Relaxed structures from a DFT study of these cases:
- an antiparallel bilayer of HfS2 in AbC AcB stacking; at +4% biaxial strain, sites lettered from the bottom, anions in capitals
- an antiparallel bilayer of HfS2 midway between AbC AcB and AbC BaC stacking; at +4% biaxial strain, sites lettered from the bottom, anions in capitals
- an antiparallel bilayer of HfS2 in AbC CbA stacking; at +4% biaxial strain, sites lettered from the bottom, anions in capitals
- an antiparallel bilayer of HfS2 sliding from AbC AcB to AbC BaC stacking; at +4% biaxial strain, sites lettered from the bottom, anions in capitals
- an antiparallel bilayer of HfS2 with its upper layer shifted 1/6 of the cell's long diagonal from AbC CbA stacking; at +4% biaxial strain, sites lettered from the bottom, anions in capitals
- an antiparallel bilayer of HfS2 with its upper layer shifted 5/12 of the cell's long diagonal from AbC CbA stacking; at +4% biaxial strain, sites lettered from the bottom, anions in capitals

They can include metastable forms, forms that only their symmetry keeps from distorting, and reference structures, such as a clean host or a free molecule. Many lattices were held, and may come from another functional.

A free-standing sheet (1 Hf and 2 S atoms), relaxed in r2SCAN+rVV10:
3
Lattice="3.2668 -1.8861 0 3.2668 1.8861 0 0 0 17" pbc="T T F"
S 0 0 7.129
Hf 2.178 0 8.5
S 4.356 0 9.871

A free-standing sheet (2 Hf and 4 S atoms), relaxed in r2SCAN+rVV10:
6
Lattice="3.2668 -1.8861 0 3.2668 1.8861 0 0 0 23" pbc="T T F"
S 0 0 6.938
Hf 2.178 0 8.309
S 4.356 0 9.679
S 4.356 0 13.321
Hf 2.178 0 14.691
S 0 0 16.062

A free-standing sheet (2 Hf and 4 S atoms), relaxed in r2SCAN+rVV10 with the layers' lateral shift held:
6
Lattice="3.2668 -1.8861 0 3.2668 1.8861 0 0 0 23" pbc="T T F"
S 0.001 0 7.056
Hf 2.181 0 8.427
S 4.352 0 9.797
S 5.449 0 13.203
Hf 3.263 0 14.573
S 1.089 0 15.944

A free-standing sheet (2 Hf and 4 S atoms), relaxed in r2SCAN+rVV10:
6
Lattice="3.2668 -1.8861 0 3.2668 1.8861 0 0 0 23" pbc="T T F"
S 0 0 7.211
Hf 2.178 0 8.581
S 4.356 0 9.952
S 0 0 13.048
Hf 4.356 0 14.418
S 2.178 0 15.789

A free-standing sheet (2 Hf and 4 S atoms), relaxed in r2SCAN+rVV10 with the layers' lateral shift held:
6
Lattice="3.2668 -1.8861 0 3.2668 1.8861 0 0 0 23" pbc="T T F"
S 6.533 0 7.184
Hf 2.177 0 8.555
S 4.357 0 9.926
S 0.543 0 13.075
Hf 4.902 0 14.445
S 2.722 0 15.816

A free-standing sheet (2 Hf and 4 S atoms), relaxed in r2SCAN+rVV10 with the layers' lateral shift held:
6
Lattice="3.2668 -1.8861 0 3.2668 1.8861 0 0 0 23" pbc="T T F"
S 0 0 7.167
Hf 2.178 0 8.537
S 4.356 0 9.908
S 1.089 0 13.092
Hf 5.445 0 14.463
S 3.266 0 15.833

A free-standing sheet (1 Hf and 2 S atoms), relaxed in r2SCAN+rVV10:
3
Lattice="3.2439 -1.8861 0 3.2439 1.8861 0 0 0 17" pbc="T T F"
S 6.485 0 7.123
Hf 2.163 0 8.5
S 4.328 0 9.877

A free-standing sheet (1 Hf and 2 S atoms), relaxed in r2SCAN+rVV10:
3
Lattice="3.2896 -1.8861 0 3.2896 1.8861 0 0 0 17" pbc="T T F"
S 0.002 0 7.135
Hf 2.193 0 8.5
S 4.384 0 9.865

A free-standing sheet (1 Hf and 2 S atoms), relaxed in rev-vdW-DF2:
3
Lattice="3.2578 -1.8809 0 3.2578 1.8809 0 0 0 17" pbc="T T F"
S 0 0 7.114
Hf 2.172 0 8.5
S 4.344 0 9.886

A free-standing sheet (2 Hf and 4 S atoms), relaxed in rev-vdW-DF2:
6
Lattice="3.2578 -1.8809 0 3.2578 1.8809 0 0 0 23" pbc="T T F"
S 0 0 6.963
Hf 2.172 0 8.349
S 4.344 0 9.734
S 4.344 0 13.266
Hf 2.172 0 14.651
S 0 0 16.037

A free-standing sheet (2 Hf and 4 S atoms), relaxed in rev-vdW-DF2 with the layers' lateral shift held:
6
Lattice="3.2578 -1.8809 0 3.2578 1.8809 0 0 0 23" pbc="T T F"
S 0 0 7.069
Hf 2.176 0 8.455
S 4.34 0 9.841
S 5.434 0 13.159
Hf 3.253 0 14.545
S 1.086 0 15.931

A free-standing sheet (2 Hf and 4 S atoms), relaxed in rev-vdW-DF2:
6
Lattice="3.2578 -1.8809 0 3.2578 1.8809 0 0 0 23" pbc="T T F"
S 0 0 7.215
Hf 2.172 0 8.6
S 4.344 0 9.987
S 0 0 13.013
Hf 4.344 0 14.4
S 2.172 0 15.785

A free-standing sheet (2 Hf and 4 S atoms), relaxed in rev-vdW-DF2 with the layers' lateral shift held:
6
Lattice="3.2578 -1.8809 0 3.2578 1.8809 0 0 0 23" pbc="T T F"
S -0.001 0 7.185
Hf 2.171 0 8.571
S 4.345 0 9.958
S 0.541 0 13.043
Hf 4.889 0 14.429
S 2.715 0 15.815

A free-standing sheet (2 Hf and 4 S atoms), relaxed in rev-vdW-DF2 with the layers' lateral shift held:
6
Lattice="3.2578 -1.8809 0 3.2578 1.8809 0 0 0 23" pbc="T T F"
S 0 0 7.166
Hf 2.173 0 8.551
S 4.343 0 9.938
S 1.086 0 13.062
Hf 5.43 0 14.449
S 3.257 0 15.834

A free-standing sheet (1 Hf and 2 S atoms), relaxed in rev-vdW-DF2:
3
Lattice="3.235 -1.8809 0 3.235 1.8809 0 0 0 17" pbc="T T F"
S 6.467 0 7.108
Hf 2.157 0 8.5
S 4.316 0 9.892

A free-standing sheet (1 Hf and 2 S atoms), relaxed in rev-vdW-DF2:
3
Lattice="3.2806 -1.8809 0 3.2806 1.8809 0 0 0 17" pbc="T T F"
S 0.002 0 7.121
Hf 2.187 0 8.5
S 4.372 0 9.879

A free-standing sheet (1 Hf and 2 S atoms), relaxed in optB86b-vdW:
3
Lattice="3.2536 -1.8785 0 3.2536 1.8785 0 0 0 17" pbc="T T F"
S 0 0 7.112
Hf 2.169 0 8.5
S 4.338 0 9.888

A free-standing sheet (2 Hf and 4 S atoms), relaxed in optB86b-vdW:
6
Lattice="3.2536 -1.8785 0 3.2536 1.8785 0 0 0 23" pbc="T T F"
S 0 0 6.957
Hf 2.169 0 8.345
S 4.338 0 9.732
S 4.338 0 13.268
Hf 2.169 0 14.655
S 0 0 16.043

A free-standing sheet (2 Hf and 4 S atoms), relaxed in optB86b-vdW with the layers' lateral shift held:
6
Lattice="3.2536 -1.8785 0 3.2536 1.8785 0 0 0 23" pbc="T T F"
S 0 0 7.063
Hf 2.173 0 8.451
S 4.335 0 9.838
S 5.427 0 13.162
Hf 3.249 0 14.549
S 1.085 0 15.937

A free-standing sheet (2 Hf and 4 S atoms), relaxed in optB86b-vdW:
6
Lattice="3.2536 -1.8785 0 3.2536 1.8785 0 0 0 23" pbc="T T F"
S 0 0 7.208
Hf 2.169 0 8.596
S 4.338 0 9.984
S 0 0 13.016
Hf 4.338 0 14.404
S 2.169 0 15.792

A free-standing sheet (2 Hf and 4 S atoms), relaxed in optB86b-vdW with the layers' lateral shift held:
6
Lattice="3.2536 -1.8785 0 3.2536 1.8785 0 0 0 23" pbc="T T F"
S 6.507 0 7.18
Hf 2.169 0 8.567
S 4.339 0 9.956
S 0.54 0 13.044
Hf 4.882 0 14.433
S 2.711 0 15.82

A free-standing sheet (2 Hf and 4 S atoms), relaxed in optB86b-vdW with the layers' lateral shift held:
6
Lattice="3.2536 -1.8785 0 3.2536 1.8785 0 0 0 23" pbc="T T F"
S 0 0 7.16
Hf 2.17 0 8.548
S 4.338 0 9.936
S 1.084 0 13.064
Hf 5.423 0 14.452
S 3.253 0 15.84

A free-standing sheet (1 Hf and 2 S atoms), relaxed in optB86b-vdW:
3
Lattice="3.2308 -1.8785 0 3.2308 1.8785 0 0 0 17" pbc="T T F"
S 6.459 0 7.106
Hf 2.154 0 8.5
S 4.31 0 9.894

A free-standing sheet (1 Hf and 2 S atoms), relaxed in optB86b-vdW:
3
Lattice="3.2764 -1.8785 0 3.2764 1.8785 0 0 0 17" pbc="T T F"
S 0.002 0 7.119
Hf 2.184 0 8.5
S 4.366 0 9.881

A free-standing sheet (1 Hf and 2 S atoms), relaxed in LDA:
3
Lattice="3.2103 -1.8535 0 3.2103 1.8535 0 0 0 17" pbc="T T F"
S 0 0 7.127
Hf 2.14 0 8.5
S 4.28 0 9.873

A free-standing sheet (2 Hf and 4 S atoms), relaxed in LDA:
6
Lattice="3.2103 -1.8535 0 3.2103 1.8535 0 0 0 23" pbc="T T F"
S 0 0 7.051
Hf 2.14 0 8.423
S 4.28 0 9.797
S 4.28 0 13.203
Hf 2.14 0 14.577
S 0 0 15.949

A free-standing sheet (2 Hf and 4 S atoms), relaxed in LDA with the layers' lateral shift held:
6
Lattice="3.2103 -1.8535 0 3.2103 1.8535 0 0 0 23" pbc="T T F"
S -0.001 0 7.153
Hf 2.143 0 8.526
S 4.278 0 9.901
S 5.353 0 13.1
Hf 3.207 0 14.474
S 1.071 0 15.847

A free-standing sheet (2 Hf and 4 S atoms), relaxed in LDA:
6
Lattice="3.2103 -1.8535 0 3.2103 1.8535 0 0 0 23" pbc="T T F"
S 0 0 7.298
Hf 2.14 0 8.671
S 4.28 0 10.048
S 0 0 12.953
Hf 4.28 0 14.329
S 2.14 0 15.701

A free-standing sheet (2 Hf and 4 S atoms), relaxed in LDA with the layers' lateral shift held:
6
Lattice="3.2103 -1.8535 0 3.2103 1.8535 0 0 0 23" pbc="T T F"
S -0.001 0 7.272
Hf 2.14 0 8.644
S 4.281 0 10.021
S 0.533 0 12.98
Hf 4.818 0 14.356
S 2.675 0 15.728

A free-standing sheet (2 Hf and 4 S atoms), relaxed in LDA with the layers' lateral shift held:
6
Lattice="3.2103 -1.8535 0 3.2103 1.8535 0 0 0 23" pbc="T T F"
S 6.42 0 7.251
Hf 2.142 0 8.624
S 4.28 0 9.999
S 1.069 0 13.001
Hf 5.352 0 14.376
S 3.21 0 15.749

A free-standing sheet (1 Hf and 2 S atoms), relaxed in LDA:
3
Lattice="3.1878 -1.8535 0 3.1878 1.8535 0 0 0 17" pbc="T T F"
S 6.373 0 7.12
Hf 2.125 0 8.5
S 4.253 0 9.88

A free-standing sheet (1 Hf and 2 S atoms), relaxed in LDA:
3
Lattice="3.2327 -1.8535 0 3.2327 1.8535 0 0 0 17" pbc="T T F"
S 0.003 0 7.133
Hf 2.155 0 8.5
S 4.308 0 9.867

A free-standing sheet (2 Hf and 4 S atoms), relaxed in r2SCAN+rVV10 with the layers' lateral shift held:
6
Lattice="3.2668 -1.8861 0 3.2668 1.8861 0 0 0 23" pbc="T T F"
S 3.267 1.885 7.116
Hf 2.178 -0.002 8.487
S 4.356 0.003 9.857
S 1.089 0.468 13.143
Hf 5.445 0.474 14.513
S 3.267 0.473 15.884
